Relaxed structures: I-42m Cu2HgGeS4(110) on F-43m AlSb(110)

2 cells of Cu2HgGeS4(110) on 3 of AlSb(110), with [1-10] along [1-1-2]; the film is strained by +2.3% and −2.8% in the plane and −0.2% along its normal. The learned potential PET-MAD placed the film on the substrate, for up to three pairs of terminations. DFT then relaxed up to 6 Å on each side of the interface, with the rest of the substrate held and the rest of the film rigid, and the same atoms of each slab alone.

The interface (33 Al, 24 Cu, 12 Ge, 12 Hg, 48 S and 33 Sb atoms), relaxed in r2SCAN+rVV10:
162
Lattice="4.3594 6.1652 0 -8.7189 6.1652 0 0 0 60.48" pbc="T T F"
Sb -2.184 1.735 6.897
Sb -6.543 7.9 6.897
Sb -2.184 7.9 6.897
Al -0.007 0.486 7.707
Al -4.366 6.652 7.707
Al -0.007 6.652 7.707
Al -2.177 3.056 9.224
Al -6.537 9.221 9.224
Al -2.177 9.221 9.224
Sb -4.357 4.606 9.363
Sb 0.002 4.606 9.363
Sb -4.357 10.772 9.363
Al -0.001 0.021 11.523
Sb -2.178 1.57 11.477
Al -4.36 6.186 11.523
Al -0.001 6.186 11.523
Sb -6.538 7.736 11.477
Sb -2.178 7.736 11.477
Al -2.18 3.083 13.68
Al 2.18 3.083 13.68
Sb -4.359 4.624 13.68
Sb 0 4.624 13.68
Al -2.18 9.248 13.68
Sb -4.359 10.789 13.68
Al 0 0 15.859
Sb -2.18 1.541 15.859
Al -4.359 6.165 15.859
Al 0 6.165 15.859
Sb -6.539 7.707 15.859
Sb -2.18 7.707 15.859
Al -2.18 3.083 18.039
Al 2.18 3.083 18.039
Sb -4.359 4.624 18.039
Sb 0 4.624 18.039
Al -2.18 9.248 18.039
Sb -4.359 10.789 18.039
Al 0 0 20.219
Sb -2.18 1.541 20.219
Al -4.359 6.165 20.219
Al 0 6.165 20.219
Sb -6.539 7.707 20.219
Sb -2.18 7.707 20.219
Al -2.18 3.083 22.399
Al 2.18 3.083 22.399
Sb -4.359 4.624 22.399
Sb 0 4.624 22.399
Al -2.18 9.248 22.399
Sb -4.359 10.789 22.399
Al -4.366 6.223 24.537
Sb 2.178 7.68 24.512
Al 0.019 6.115 24.641
Sb -6.576 7.708 24.6
Sb -2.138 7.698 24.566
Al -4.371 12.296 24.582
Al -2.206 3.128 26.597
Sb -4.348 4.718 26.708
Al -2.102 9.27 26.716
Sb -4.372 10.662 26.703
Al 2.118 3.009 26.845
Sb -0.014 4.612 26.893
Sb -2.213 1.574 28.657
Al 4.153 6.101 28.775
Al -4.255 6.227 28.919
Sb -2.044 7.723 28.878
Sb -6.662 7.535 29.029
Al 0.124 6.137 29.15
S -3.598 4.805 30.552
S -4.994 10.958 30.577
Cu -2.547 2.914 30.691
Cu -5.579 8.759 30.962
Hg -2.072 9.379 30.983
S 0.23 5.289 31.332
Hg 0.628 2.328 31.596
Ge 2.33 5.812 32.042
S -6.537 5.26 32.343
Ge -4.389 5.76 32.43
S -4.149 7.95 32.434
S -1.877 1.843 32.467
S 3.235 4.876 33.89
S -3.099 4.809 33.977
Cu -5.423 8.781 34.096
Cu -3.281 2.538 34.167
Cu -7.748 5.737 34.229
S -1.091 8.143 34.188
S 1.165 1.851 34.274
Cu -1.338 5.989 34.542
S -2.097 2.141 36.065
Ge 0.073 2.703 36.065
S -6.66 4.938 36.066
S -0.121 4.938 36.066
Hg -4.255 5.763 36.062
Hg 2.284 5.763 36.062
S -4.277 8.306 36.065
Ge -2.106 8.868 36.065
S 1.244 1.877 37.803
S -0.936 8.042 37.803
Cu -3.175 2.689 38.003
Cu -7.538 5.773 38.002
Cu -0.999 5.773 38.002
Cu -5.355 8.854 38.003
S -3.119 4.96 38.199
S 3.421 4.96 38.199
S -2.3 1.856 39.94
Hg 0.104 2.681 39.936
S -6.457 5.223 39.939
S 0.083 5.223 39.939
Ge -4.286 5.785 39.939
Ge 2.253 5.785 39.939
S -4.48 8.021 39.94
Hg -2.075 8.846 39.936
S -3.116 4.96 41.678
S 3.424 4.96 41.678
Cu -3.178 2.691 41.877
Cu -7.535 5.771 41.877
Cu -0.995 5.771 41.877
Cu -5.358 8.856 41.877
S 1.241 1.878 42.073
S -0.939 8.043 42.073
S -2.097 2.141 43.814
Ge 0.073 2.703 43.813
S -6.66 4.938 43.815
S -0.121 4.938 43.815
Hg -4.255 5.763 43.81
Hg 2.284 5.763 43.81
S -4.277 8.306 43.814
Ge -2.106 8.868 43.813
S 1.244 1.877 45.552
S -0.936 8.042 45.552
Cu -3.175 2.689 45.752
Cu -7.538 5.773 45.751
Cu -0.999 5.773 45.751
Cu -5.355 8.854 45.752
S -3.119 4.96 45.948
S 3.421 4.96 45.948
S -2.3 1.856 47.689
Hg 0.104 2.681 47.685
S -6.457 5.223 47.688
S 0.083 5.223 47.688
Ge -4.286 5.785 47.688
Ge 2.253 5.785 47.688
S -4.48 8.021 47.689
Hg -2.075 8.846 47.685
S -3.105 4.914 49.401
S 3.434 4.914 49.401
Cu -7.576 5.839 49.575
Cu -1.036 5.839 49.575
Cu -3.14 2.62 49.698
Cu -5.32 8.785 49.698
S 1.2 1.931 49.864
S -0.98 8.096 49.864
Hg -4.374 6.161 51.136
Hg 2.166 6.161 51.136
S -6.575 4.938 51.438
S -0.036 4.938 51.438
S -2.146 2.327 51.73
Ge 0.074 2.676 51.717
S -4.326 8.492 51.73
Ge -2.106 8.841 51.717
Cu -7.303 6.385 52.802
Cu -0.764 6.385 52.802
S 0.988 2.126 53.596
S -1.192 8.291 53.596

The strained slab of I-42m Cu2HgGeS4(110) alone (24 Cu, 12 Ge, 12 Hg and 48 S atoms), relaxed in r2SCAN+rVV10:
96
Lattice="4.3594 6.1652 0 -8.7189 6.1652 0 0 0 38.4" pbc="T T F"
S -3.38 5.162 7.481
S 3.16 5.163 7.482
Cu -2.949 3.255 8.276
Cu -5.129 9.421 8.275
S -6.499 5.383 9.37
S 0.041 5.383 9.37
Ge -4.275 5.711 9.363
Ge 2.265 5.712 9.363
S -2.209 1.808 9.626
S -4.389 7.974 9.625
Hg -0.031 3.04 9.912
Hg -2.211 9.205 9.912
S -3.158 4.984 11.221
S 3.381 4.984 11.222
Cu -7.506 5.698 11.39
Cu -0.966 5.698 11.39
Cu -3.2 2.72 11.478
Cu -5.379 8.885 11.477
S 1.254 1.822 11.667
S -0.926 7.987 11.667
S -2.103 2.118 13.391
Ge 0.068 2.68 13.39
S -6.666 4.915 13.391
S -0.126 4.915 13.391
Hg -4.261 5.741 13.387
Hg 2.278 5.741 13.387
S -4.283 8.283 13.391
Ge -2.112 8.845 13.39
S 1.238 1.854 15.129
S -0.942 8.02 15.129
Cu -3.181 2.666 15.329
Cu -7.544 5.75 15.328
Cu -1.004 5.75 15.328
Cu -5.361 8.831 15.329
S -3.125 4.938 15.524
S 3.415 4.938 15.524
S -2.306 1.833 17.266
Hg 0.099 2.658 17.261
S -6.463 5.201 17.265
S 0.077 5.201 17.265
Ge -4.292 5.763 17.264
Ge 2.247 5.763 17.264
S -4.486 7.998 17.266
Hg -2.081 8.823 17.261
S -3.122 4.937 19.003
S 3.418 4.937 19.003
Cu -3.184 2.668 19.202
Cu -7.54 5.749 19.203
Cu -1.001 5.749 19.203
Cu -5.364 8.833 19.202
S 1.235 1.855 19.399
S -0.945 8.02 19.399
S -2.103 2.118 21.139
Ge 0.068 2.68 21.139
S -6.666 4.915 21.14
S -0.126 4.915 21.14
Hg -4.261 5.741 21.136
Hg 2.278 5.741 21.136
S -4.283 8.283 21.139
Ge -2.112 8.845 21.139
S 1.238 1.854 22.877
S -0.942 8.02 22.877
Cu -3.181 2.666 23.077
Cu -7.544 5.75 23.077
Cu -1.004 5.75 23.077
Cu -5.361 8.831 23.077
S -3.125 4.938 23.273
S 3.415 4.938 23.273
S -2.306 1.833 25.015
Hg 0.099 2.658 25.01
S -6.463 5.201 25.014
S 0.077 5.201 25.014
Ge -4.292 5.763 25.013
Ge 2.247 5.763 25.013
S -4.486 7.998 25.015
Hg -2.081 8.823 25.01
S -3.111 4.891 26.726
S 3.428 4.891 26.726
Cu -7.582 5.816 26.9
Cu -1.042 5.816 26.9
Cu -3.146 2.597 27.023
Cu -5.326 8.763 27.023
S 1.194 1.908 27.189
S -0.986 8.073 27.189
Hg -4.38 6.138 28.461
Hg 2.16 6.138 28.461
S -6.581 4.915 28.763
S -0.042 4.915 28.763
Ge 0.068 2.653 29.043
Ge -2.112 8.818 29.043
S -2.152 2.304 29.055
S -4.332 8.469 29.055
Cu -7.309 6.362 30.128
Cu -0.77 6.362 30.128
S 0.982 2.103 30.921
S -1.197 8.268 30.921
